Relaxed crystal structures

Nd2NCl2F (Ibam), relaxed in r2SCAN:
{"group": "Ibam", "cell": {"a": 5.819, "b": 13.536, "c": 5.88}, "sites": [["Nd", "8j", 0.2171, 0.0904, 0], ["N", "4a", 0, 0, 0.25], ["Cl", "8j", 0.2235, 0.3148, 0], ["F", "4b", 0.5, 0, 0.25]]}

Si2ON2 (Cmc21), no spin, relaxed in r2SCAN:
{"group": "Cmc2_1", "cell": {"a": 8.88, "b": 5.495, "c": 4.853}, "sites": [["Si", "8b", 0.1767, 0.1508, 0.2815], ["N", "8b", 0.2175, 0.1246, 0.6267], ["O", "4a", 0, 0.2126, 0.2288]]}
